Relaxed structures from a DFT study of Pd at the Σ3 (112)[1-10] symmetric tilt grain boundary in fcc Cu

They can include metastable forms and reference structures, such as a clean host or a free molecule. Learned potentials proposed many of the starting structures, and made any amorphous part.

A periodic cell (Cu231Pd), relaxed in r2SCAN with the first 20 atoms held:
232
Lattice="5.0567 6.1932 0 -5.0567 6.1932 0 0 0 42.5377" pbc="T T T"
Cu 0 0.061 0.922
Cu -1.264 4.151 0.874
Cu 1.264 4.15 0.874
Cu -2.528 6.254 0.922
Cu 0 6.254 0.922
Cu 2.528 6.254 0.922
Cu -1.264 10.344 0.874
Cu 1.264 10.344 0.874
Cu -2.529 3.63 40.982
Cu 0 3.63 40.982
Cu 2.529 3.63 40.982
Cu 0 9.823 40.982
Cu -3.793 5.758 41.424
Cu -1.264 5.758 41.424
Cu 1.264 5.758 41.424
Cu 3.793 5.758 41.424
Cu -1.264 1.926 42.401
Cu 1.264 1.926 42.401
Cu -1.264 8.119 42.401
Cu 1.264 8.119 42.401
Cu 0.002 2.334 2.023
Cu -2.527 8.527 2.023
Cu 0.002 8.528 2.023
Cu 2.53 8.528 2.023
Cu -3.791 6.595 2.961
Cu -1.262 6.595 2.961
Cu 1.266 6.595 2.961
Cu 3.794 6.595 2.961
Cu -2.525 4.511 3.223
Cu 0.003 4.511 3.224
Cu 2.532 4.511 3.223
Cu 0.004 10.704 3.224
Cu -1.261 2.561 4.206
Cu 1.267 2.561 4.206
Cu -1.261 8.754 4.206
Cu 1.267 8.754 4.206
Cu 0.002 0.522 5.032
Cu -2.526 6.716 5.032
Cu 0.002 6.716 5.032
Cu 2.531 6.716 5.032
Cu -3.791 4.652 5.542
Cu -1.263 4.652 5.542
Cu 1.266 4.652 5.542
Cu 3.794 4.652 5.542
Cu 0.002 2.625 6.392
Cu -2.527 8.819 6.391
Cu 0.002 8.818 6.392
Cu 2.53 8.818 6.391
Cu -3.792 6.752 7.155
Cu -1.264 6.752 7.155
Cu 1.265 6.752 7.155
Cu 3.793 6.752 7.155
Cu -2.529 4.694 7.791
Cu -0.001 4.694 7.791
Cu 2.527 4.694 7.791
Cu -0.001 10.887 7.791
Cu -1.265 2.645 8.576
Cu 1.263 2.645 8.576
Cu -1.265 8.838 8.576
Cu 1.263 8.838 8.576
Cu -0.002 0.581 9.315
Cu -2.53 6.775 9.315
Cu -0.002 6.775 9.314
Cu 2.526 6.775 9.315
Cu -3.796 4.717 10.003
Cu -1.267 4.717 10.003
Cu 1.261 4.717 10.003
Cu 3.79 4.717 10.003
Cu -0.003 2.662 10.762
Cu -2.531 8.855 10.764
Cu -0.003 8.855 10.762
Cu 2.525 8.855 10.764
Cu -3.797 6.795 11.491
Cu -1.268 6.795 11.491
Cu 1.26 6.795 11.492
Cu 3.789 6.795 11.492
Cu -2.533 4.736 12.197
Cu -0.005 4.735 12.197
Cu 2.524 4.735 12.197
Cu -0.005 10.928 12.197
Cu -1.269 2.678 12.956
Cu 1.258 2.679 12.955
Cu -1.269 8.872 12.955
Cu 1.259 8.871 12.956
Cu -0.006 0.62 13.674
Cu -2.534 6.814 13.671
Cu -0.006 6.813 13.674
Cu 2.522 6.813 13.674
Cu -3.799 4.751 14.381
Cu -1.272 4.751 14.381
Cu 1.257 4.752 14.382
Cu 3.786 4.752 14.382
Cu -0.007 2.694 15.16
Cu -2.535 8.889 15.157
Cu -0.006 8.887 15.16
Cu 2.521 8.887 15.161
Cu -3.798 6.833 15.849
Cu -1.274 6.833 15.849
Cu 1.257 6.834 15.853
Cu 3.785 6.834 15.853
Cu -2.537 4.766 16.557
Cu -0.01 4.766 16.555
Cu 2.52 4.77 16.553
Cu -0.007 10.96 16.555
Cu -1.273 2.713 17.389
Cu 1.257 2.714 17.381
Cu -1.274 8.907 17.381
Cu 1.256 8.906 17.389
Cu -0.001 0.664 18.011
Cu -2.538 6.858 18.017
Cu -0.018 6.857 18.011
Cu 2.519 6.86 18.02
Cu -3.801 4.786 18.717
Cu -1.276 4.786 18.718
Cu 1.256 4.782 18.71
Cu 3.781 4.782 18.71
Cu -0.01 2.769 19.68
Cu -2.539 8.96 19.679
Cu -0.011 8.963 19.68
Cu 2.518 8.954 19.697
Cu -1.283 6.832 20.15
Cu 1.221 6.822 20.119
Cu 3.817 6.822 20.119
Cu -3.792 6.831 20.15
Cu -1.28 4.511 21.108
Cu 1.23 4.456 21.099
Cu -1.252 10.649 21.099
Cu 1.258 10.703 21.107
Cu -1.244 2.298 22.045
Cu 1.217 8.491 22.045
Cu 1.261 2.248 22.085
Cu -1.288 8.442 22.084
Cu 0.018 0.151 22.237
Cu -2.539 6.337 22.238
Cu -0.04 6.345 22.237
Pd 2.517 6.343 22.24
Cu -2.542 4.034 23.276
Cu 2.515 4.005 23.312
Cu -0.006 4.051 23.281
Cu -0.021 10.244 23.28
Cu -3.804 5.931 24.286
Cu -1.281 5.932 24.286
Cu 1.227 5.931 24.334
Cu 3.802 5.93 24.335
Cu -0.014 1.841 24.412
Cu -0.019 8.035 24.412
Cu 2.512 8.033 24.435
Cu -2.545 8.017 24.452
Cu -1.28 3.741 25.468
Cu 1.244 3.734 25.484
Cu -1.276 9.927 25.484
Cu 1.247 9.934 25.468
Cu -2.544 5.754 26.343
Cu -0.027 5.748 26.36
Cu 2.513 5.746 26.362
Cu -0.004 11.941 26.361
Cu -1.278 1.63 26.774
Cu 1.248 1.631 26.788
Cu -1.279 7.824 26.788
Cu 1.246 7.824 26.774
Cu -2.544 3.647 27.663
Cu -0.019 3.643 27.672
Cu 2.513 3.643 27.674
Cu -0.012 9.837 27.672
Cu -3.802 5.718 28.458
Cu -1.282 5.718 28.458
Cu 1.248 5.718 28.458
Cu 3.781 5.719 28.458
Cu -0.013 1.588 29.059
Cu -2.541 7.782 29.062
Cu -0.012 7.781 29.058
Cu 2.516 7.783 29.053
Cu -1.278 3.64 29.859
Cu 1.251 3.641 29.86
Cu -1.276 9.834 29.86
Cu 1.253 9.833 29.859
Cu -2.539 5.713 30.61
Cu -0.012 5.714 30.607
Cu 2.517 5.714 30.606
Cu -0.01 11.907 30.607
Cu -1.274 1.584 31.282
Cu 1.255 1.584 31.284
Cu -1.273 7.777 31.284
Cu 1.255 7.777 31.282
Cu -2.538 3.645 32.05
Cu -0.01 3.646 32.048
Cu 2.519 3.646 32.049
Cu -0.009 9.839 32.048
Cu -3.801 5.714 32.782
Cu -1.272 5.713 32.782
Cu 1.256 5.713 32.78
Cu 3.785 5.713 32.781
Cu -0.007 1.587 33.483
Cu -2.535 7.78 33.484
Cu -0.007 7.78 33.483
Cu 2.522 7.779 33.483
Cu -1.271 3.65 34.244
Cu 1.257 3.651 34.243
Cu -1.27 9.844 34.243
Cu 1.258 9.844 34.244
Cu -2.534 5.716 34.963
Cu -0.005 5.716 34.963
Cu 2.523 5.716 34.962
Cu -0.006 11.909 34.963
Cu -1.269 1.591 35.672
Cu 1.26 1.591 35.673
Cu -1.268 7.784 35.673
Cu 1.26 7.784 35.672
Cu -2.532 3.656 36.449
Cu -0.004 3.656 36.449
Cu 2.524 3.655 36.449
Cu -0.004 9.849 36.45
Cu -3.795 5.716 37.142
Cu -1.267 5.716 37.141
Cu 1.262 5.716 37.141
Cu 3.789 5.716 37.141
Cu -0.002 1.596 37.85
Cu -2.53 7.789 37.85
Cu -0.002 7.79 37.85
Cu 2.527 7.79 37.85
Cu -1.265 3.659 38.676
Cu 1.263 3.659 38.676
Cu -1.266 9.853 38.676
Cu 1.263 9.853 38.676
Cu -2.529 5.713 39.306
Cu -0.001 5.713 39.305
Cu 2.528 5.713 39.306
Cu -0.001 11.906 39.305
Cu -1.263 1.602 40.012
Cu 1.265 1.603 40.012
Cu -1.263 7.796 40.012
Cu 1.265 7.795 40.012

A slab (Cu231Pd), relaxed in r2SCAN with the first 20 atoms held:
232
Lattice="5.0567 6.1932 0 -5.0567 6.1932 0 0 0 54.39" pbc="T T F"
Cu -2.526 3.67 26.237
Cu 0.003 3.67 26.237
Cu 2.531 3.67 26.237
Cu 0.003 9.863 26.237
Cu -3.79 5.796 26.675
Cu -1.262 5.796 26.675
Cu 1.267 5.796 26.675
Cu 3.795 5.796 26.675
Cu -1.262 1.969 27.656
Cu 1.267 1.969 27.656
Cu -1.262 8.162 27.656
Cu 1.267 8.162 27.656
Cu 0.003 0.103 28.703
Cu -1.262 4.193 28.675
Cu 1.267 4.193 28.675
Cu -2.526 6.297 28.703
Cu 0.003 6.297 28.703
Cu 2.531 6.297 28.703
Cu -1.262 10.386 28.675
Cu 1.267 10.386 28.675
Cu -1.276 10.042 6.414
Cu -1.276 3.736 6.458
Cu 1.27 3.741 6.455
Cu 1.233 9.934 6.456
Cu -2.563 5.745 7.069
Cu 0.011 5.745 7.069
Cu 2.515 5.807 7.084
Cu -0.012 12 7.084
Pd -1.276 7.849 7.644
Cu -1.276 1.644 7.763
Cu 1.211 1.639 7.754
Cu 1.293 7.832 7.754
Cu -2.542 3.697 8.548
Cu -0.011 3.698 8.548
Cu 2.508 3.735 8.55
Cu -0.005 9.928 8.551
Cu -3.801 5.806 9.262
Cu -1.277 5.783 9.264
Cu 1.246 5.807 9.263
Cu 3.779 5.809 9.264
Cu -0.013 1.669 9.991
Cu -2.542 7.865 9.978
Cu -0.012 7.865 9.978
Cu 2.516 7.862 9.991
Cu -1.276 3.736 10.724
Cu 1.252 3.742 10.722
Cu -1.276 9.934 10.721
Cu 1.252 9.935 10.722
Cu -2.538 5.804 11.451
Cu -0.011 5.805 11.451
Cu 2.517 5.804 11.45
Cu -0.01 11.997 11.45
Cu -1.274 1.67 12.181
Cu 1.258 1.673 12.174
Cu -1.274 7.867 12.175
Cu 1.251 7.866 12.174
Cu -2.538 3.735 12.911
Cu -0.009 3.735 12.911
Cu 2.519 3.736 12.91
Cu -0.01 9.929 12.911
Cu -3.802 5.8 13.643
Cu -1.273 5.8 13.642
Cu 1.255 5.801 13.643
Cu 3.784 5.798 13.642
Cu -0.007 1.669 14.37
Cu -2.536 7.863 14.37
Cu -0.009 7.863 14.37
Cu 2.519 7.863 14.37
Cu -1.271 3.732 15.101
Cu 1.257 3.732 15.1
Cu -1.271 9.925 15.101
Cu 1.257 9.926 15.101
Cu -2.534 5.795 15.831
Cu -0.006 5.795 15.831
Cu 2.523 5.795 15.832
Cu -0.006 11.988 15.832
Cu -1.27 1.665 16.558
Cu 1.259 1.666 16.559
Cu -1.27 7.858 16.559
Cu 1.259 7.859 16.559
Cu -2.533 3.728 17.295
Cu -0.005 3.728 17.295
Cu 2.523 3.728 17.296
Cu -0.005 9.921 17.295
Cu -3.796 5.789 18.021
Cu -1.268 5.789 18.022
Cu 1.26 5.79 18.021
Cu 3.789 5.789 18.023
Cu -0.003 1.661 18.745
Cu -2.531 7.854 18.745
Cu -0.003 7.854 18.745
Cu 2.526 7.854 18.745
Cu -1.267 3.723 19.494
Cu 1.262 3.724 19.494
Cu -1.266 9.917 19.494
Cu 1.262 9.917 19.494
Cu -2.53 5.784 20.21
Cu -0.002 5.784 20.21
Cu 2.526 5.784 20.21
Cu -0.002 11.978 20.21
Cu -1.265 1.657 20.928
Cu 1.263 1.657 20.928
Cu -1.265 7.85 20.929
Cu 1.263 7.85 20.928
Cu -2.529 3.718 21.701
Cu -0.001 3.718 21.701
Cu 2.528 3.718 21.701
Cu -0.001 9.911 21.701
Cu -3.792 5.775 22.391
Cu -1.264 5.775 22.391
Cu 1.265 5.775 22.391
Cu 3.793 5.775 22.391
Cu 0.001 1.653 23.104
Cu -2.527 7.846 23.104
Cu 0.002 7.846 23.104
Cu 2.53 7.846 23.104
Cu -1.263 3.712 23.931
Cu 1.266 3.712 23.931
Cu -1.262 9.905 23.931
Cu 1.266 9.905 23.931
Cu -2.526 5.763 24.555
Cu 0.002 5.763 24.555
Cu 2.531 5.763 24.555
Cu 0.002 11.957 24.555
Cu -1.261 1.648 25.266
Cu 1.268 1.648 25.266
Cu -1.261 7.842 25.266
Cu 1.268 7.842 25.266
Cu 0.004 2.364 29.819
Cu -2.524 8.557 29.82
Cu 0.004 8.557 29.819
Cu 2.533 8.557 29.82
Cu -3.788 6.607 30.743
Cu -1.26 6.606 30.742
Cu 1.269 6.606 30.743
Cu 3.797 6.606 30.742
Cu -2.522 4.523 31.041
Cu 0.006 4.523 31.041
Cu 2.534 4.523 31.041
Cu 0.006 10.716 31.041
Cu -1.258 2.554 32.006
Cu 1.27 2.554 32.006
Cu -1.258 8.747 32.006
Cu 1.27 8.747 32.006
Cu 0.005 0.499 32.82
Cu -2.523 6.692 32.82
Cu 0.005 6.692 32.82
Cu 2.534 6.692 32.82
Cu -1.26 4.629 33.359
Cu 1.269 4.629 33.359
Cu -1.26 10.822 33.359
Cu 1.269 10.822 33.359
Cu 0.005 2.592 34.195
Cu -2.524 8.785 34.195
Cu 0.005 8.785 34.195
Cu 2.533 8.785 34.195
Cu -3.789 6.714 34.951
Cu -1.26 6.714 34.951
Cu 1.268 6.714 34.951
Cu 3.796 6.714 34.951
Cu -2.526 4.653 35.604
Cu 0.003 4.653 35.604
Cu 2.531 4.653 35.604
Cu 0.003 10.847 35.604
Cu -1.262 2.598 36.381
Cu 1.267 2.598 36.381
Cu -1.262 8.792 36.381
Cu 1.267 8.792 36.381
Cu 0.001 0.53 37.118
Cu -2.527 6.724 37.118
Cu 0.001 6.724 37.118
Cu 2.529 6.724 37.118
Cu -3.792 4.663 37.817
Cu -1.264 4.663 37.817
Cu 1.264 4.663 37.817
Cu 3.793 4.663 37.817
Cu 0 2.603 38.567
Cu -2.528 8.796 38.567
Cu 0.001 8.796 38.567
Cu 2.529 8.796 38.567
Cu -3.793 6.731 39.3
Cu -1.265 6.731 39.3
Cu 1.264 6.731 39.3
Cu 3.792 6.731 39.3
Cu -2.53 4.669 40.017
Cu -0.002 4.669 40.017
Cu 2.527 4.669 40.017
Cu -0.002 10.862 40.017
Cu -1.267 2.608 40.754
Cu 1.262 2.608 40.754
Cu -1.267 8.801 40.754
Cu 1.262 8.801 40.754
Cu -0.003 0.542 41.485
Cu -2.532 6.735 41.485
Cu -0.003 6.736 41.485
Cu 2.525 6.736 41.485
Cu -3.796 4.673 42.215
Cu -1.268 4.673 42.215
Cu 1.261 4.673 42.215
Cu 3.789 4.673 42.215
Cu -0.004 2.611 42.943
Cu -2.532 8.804 42.943
Cu -0.004 8.804 42.943
Cu 2.525 8.804 42.943
Cu -3.797 6.74 43.673
Cu -1.269 6.74 43.673
Cu 1.259 6.74 43.673
Cu 3.788 6.74 43.673
Cu -2.534 4.671 44.411
Cu -0.006 4.671 44.411
Cu 2.522 4.671 44.411
Cu -0.006 10.864 44.411
Cu -1.271 2.615 45.13
Cu 1.257 2.615 45.13
Cu -1.271 8.808 45.13
Cu 1.257 8.808 45.13
Cu -0.007 0.515 45.843
Cu -2.535 6.708 45.843
Cu -0.007 6.708 45.843
Cu 2.521 6.708 45.843
Cu -3.8 4.657 46.643
Cu -1.272 4.657 46.643
Cu 1.257 4.657 46.643
Cu 3.785 4.657 46.643
Cu -0.007 2.613 47.298
Cu -2.535 8.807 47.298
Cu -0.006 8.806 47.297
Cu 2.522 8.807 47.298
Cu -3.799 6.78 47.927
Cu -1.271 6.78 47.927
Cu 1.258 6.78 47.927
Cu 3.786 6.78 47.927

A slab (Cu231Pd), relaxed in r2SCAN with the first 20 atoms held:
232
Lattice="5.0567 6.1932 0 -5.0567 6.1932 0 0 0 54.39" pbc="T T F"
Cu -2.526 3.67 26.237
Cu 0.003 3.67 26.237
Cu 2.531 3.67 26.237
Cu 0.003 9.863 26.237
Cu -3.79 5.796 26.675
Cu -1.262 5.796 26.675
Cu 1.267 5.796 26.675
Cu 3.795 5.796 26.675
Cu -1.262 1.969 27.656
Cu 1.267 1.969 27.656
Cu -1.262 8.162 27.656
Cu 1.267 8.162 27.656
Cu 0.003 0.103 28.703
Cu -1.262 4.193 28.675
Cu 1.267 4.193 28.675
Cu -2.526 6.297 28.703
Cu 0.003 6.297 28.703
Cu 2.531 6.297 28.703
Cu -1.262 10.386 28.675
Cu 1.267 10.386 28.675
Cu -1.277 3.772 6.47
Cu 1.252 3.772 6.47
Cu -1.277 9.965 6.47
Cu 1.252 9.965 6.47
Cu -2.541 5.799 7.098
Cu -0.013 5.799 7.098
Cu 2.515 5.799 7.098
Cu -0.013 11.992 7.098
Cu -1.278 1.649 7.753
Cu 1.251 1.649 7.753
Cu -1.278 7.842 7.753
Cu 1.251 7.842 7.753
Cu -2.542 3.701 8.553
Cu -0.013 3.701 8.553
Cu 2.515 3.701 8.553
Cu -0.013 9.894 8.553
Cu -3.806 5.801 9.266
Cu -1.277 5.801 9.266
Cu 1.251 5.801 9.266
Cu 3.779 5.801 9.266
Cu -0.012 1.665 9.984
Cu -2.541 7.858 9.984
Cu -0.012 7.858 9.984
Cu 2.516 7.858 9.984
Cu -1.276 3.734 10.723
Cu 1.253 3.734 10.723
Cu -1.275 9.927 10.723
Cu 1.253 9.927 10.723
Cu -2.538 5.798 11.453
Cu -0.01 5.798 11.453
Cu 2.518 5.798 11.453
Cu -0.01 11.991 11.453
Cu -1.274 1.668 12.178
Cu 1.255 1.668 12.178
Cu -1.274 7.861 12.178
Cu 1.255 7.861 12.178
Cu -2.538 3.731 12.912
Cu -0.01 3.731 12.912
Cu 2.519 3.731 12.912
Cu -0.01 9.925 12.912
Cu -3.801 5.796 13.644
Cu -1.273 5.796 13.644
Cu 1.255 5.796 13.644
Cu 3.784 5.796 13.644
Cu -0.008 1.666 14.371
Cu -2.536 7.859 14.371
Cu -0.008 7.859 14.371
Cu 2.521 7.859 14.371
Cu -1.271 3.729 15.101
Cu 1.258 3.729 15.102
Cu -1.271 9.922 15.101
Cu 1.258 9.922 15.102
Cu -2.534 5.791 15.833
Cu -0.006 5.792 15.833
Cu 2.523 5.791 15.833
Cu -0.006 11.985 15.833
Cu -1.27 1.662 16.56
Cu 1.259 1.662 16.56
Cu -1.27 7.856 16.56
Cu 1.259 7.856 16.56
Cu -2.533 3.725 17.296
Cu -0.005 3.725 17.296
Cu 2.523 3.725 17.296
Cu -0.005 9.918 17.296
Cu -3.796 5.787 18.022
Cu -1.268 5.787 18.023
Cu 1.26 5.787 18.022
Cu 3.789 5.787 18.022
Cu -0.003 1.659 18.745
Cu -2.531 7.852 18.745
Cu -0.003 7.852 18.745
Cu 2.526 7.852 18.745
Cu -1.266 3.722 19.495
Cu 1.262 3.722 19.495
Cu -1.266 9.915 19.495
Cu 1.262 9.915 19.495
Cu -2.53 5.782 20.21
Cu -0.002 5.782 20.21
Cu 2.527 5.782 20.21
Cu -0.002 11.976 20.21
Cu -1.265 1.655 20.928
Cu 1.263 1.655 20.928
Cu -1.265 7.848 20.928
Cu 1.263 7.848 20.928
Cu -2.529 3.717 21.702
Cu 0 3.717 21.702
Cu 2.528 3.717 21.702
Cu 0 9.91 21.702
Cu -3.792 5.774 22.392
Cu -1.264 5.774 22.392
Cu 1.265 5.774 22.392
Cu 3.793 5.774 22.391
Cu 0.001 1.652 23.104
Cu -2.527 7.845 23.104
Cu 0.001 7.845 23.104
Cu 2.53 7.845 23.104
Cu -1.262 3.711 23.931
Cu 1.266 3.711 23.931
Cu -1.262 9.904 23.931
Cu 1.266 9.904 23.931
Cu -2.526 5.763 24.555
Cu 0.002 5.763 24.555
Cu 2.531 5.763 24.555
Cu 0.002 11.956 24.555
Cu -1.261 1.648 25.266
Cu 1.268 1.648 25.266
Cu -1.261 7.841 25.266
Cu 1.268 7.841 25.266
Cu 0.004 2.363 29.82
Cu -2.525 8.556 29.82
Cu 0.004 8.556 29.82
Cu 2.532 8.556 29.82
Cu -3.788 6.604 30.742
Cu -1.26 6.604 30.742
Cu 1.268 6.604 30.742
Cu 3.797 6.604 30.742
Cu -2.523 4.52 31.044
Cu 0.005 4.52 31.044
Cu 2.534 4.52 31.044
Cu 0.005 10.713 31.044
Cu -1.259 2.549 32.007
Cu 1.269 2.549 32.008
Cu -1.259 8.742 32.007
Cu 1.269 8.742 32.008
Cu 0.004 0.492 32.821
Cu -2.525 6.686 32.821
Cu 0.004 6.686 32.821
Cu 2.532 6.685 32.82
Cu -1.261 4.622 33.361
Cu 1.267 4.622 33.361
Cu -1.261 10.815 33.362
Cu 1.267 10.815 33.361
Cu 0.002 2.584 34.196
Cu -2.526 8.777 34.196
Cu 0.003 8.777 34.196
Cu 2.531 8.777 34.196
Cu -3.791 6.705 34.952
Cu -1.262 6.705 34.952
Cu 1.266 6.706 34.952
Cu 3.794 6.705 34.952
Cu -2.528 4.644 35.606
Cu 0 4.645 35.606
Cu 2.528 4.645 35.606
Cu 0.001 10.838 35.606
Cu -1.264 2.589 36.385
Cu 1.264 2.589 36.383
Cu -1.264 8.782 36.383
Cu 1.264 8.782 36.383
Cu -0.001 0.521 37.119
Cu -2.53 6.714 37.119
Cu -0.001 6.714 37.119
Cu 2.527 6.714 37.12
Cu -3.795 4.654 37.819
Cu -1.267 4.653 37.819
Cu 1.262 4.653 37.819
Cu 3.79 4.653 37.818
Cu -0.002 2.592 38.57
Cu -2.53 8.785 38.569
Cu -0.002 8.785 38.569
Cu 2.525 8.785 38.57
Cu -3.796 6.72 39.302
Cu -1.268 6.72 39.302
Cu 1.261 6.72 39.301
Cu 3.789 6.72 39.302
Cu -2.533 4.658 40.02
Cu -0.005 4.658 40.02
Cu 2.524 4.658 40.017
Cu -0.005 10.851 40.017
Cu -1.27 2.596 40.755
Cu 1.26 2.596 40.758
Cu -1.27 8.79 40.757
Cu 1.257 8.789 40.758
Cu -0.005 0.529 41.488
Cu -2.534 6.724 41.487
Cu -0.006 6.724 41.487
Cu 2.522 6.723 41.488
Cu -3.801 4.661 42.216
Cu -1.27 4.661 42.217
Cu 1.26 4.661 42.216
Cu 3.786 4.662 42.216
Cu -0.005 2.598 42.943
Cu -2.534 8.792 42.95
Cu -0.008 8.792 42.949
Cu 2.52 8.791 42.943
Cu -3.798 6.728 43.679
Cu -1.272 6.729 43.675
Cu 1.253 6.728 43.68
Cu 3.784 6.727 43.674
Cu -2.54 4.661 44.408
Cu -0.007 4.661 44.408
Cu 2.52 4.658 44.413
Cu -0.011 10.852 44.413
Cu -1.274 2.601 45.123
Cu 1.256 2.605 45.133
Cu -1.274 8.794 45.14
Cu 1.253 8.798 45.133
Cu -0.008 0.503 45.843
Cu 2.518 6.696 45.843
Cu -2.537 6.698 45.852
Cu -0.01 6.698 45.852
Cu -1.273 4.624 46.614
Cu 1.258 4.647 46.646
Cu 3.784 4.643 46.645
Cu 1.252 10.841 46.646
Cu -0.011 2.606 47.295
Cu -2.545 8.795 47.305
Cu -0.001 8.796 47.305
Cu 2.521 8.799 47.295
Cu -3.846 6.767 47.947
Cu 1.301 6.767 47.947
Cu 3.784 6.772 47.927
Pd -1.273 6.707 48.08
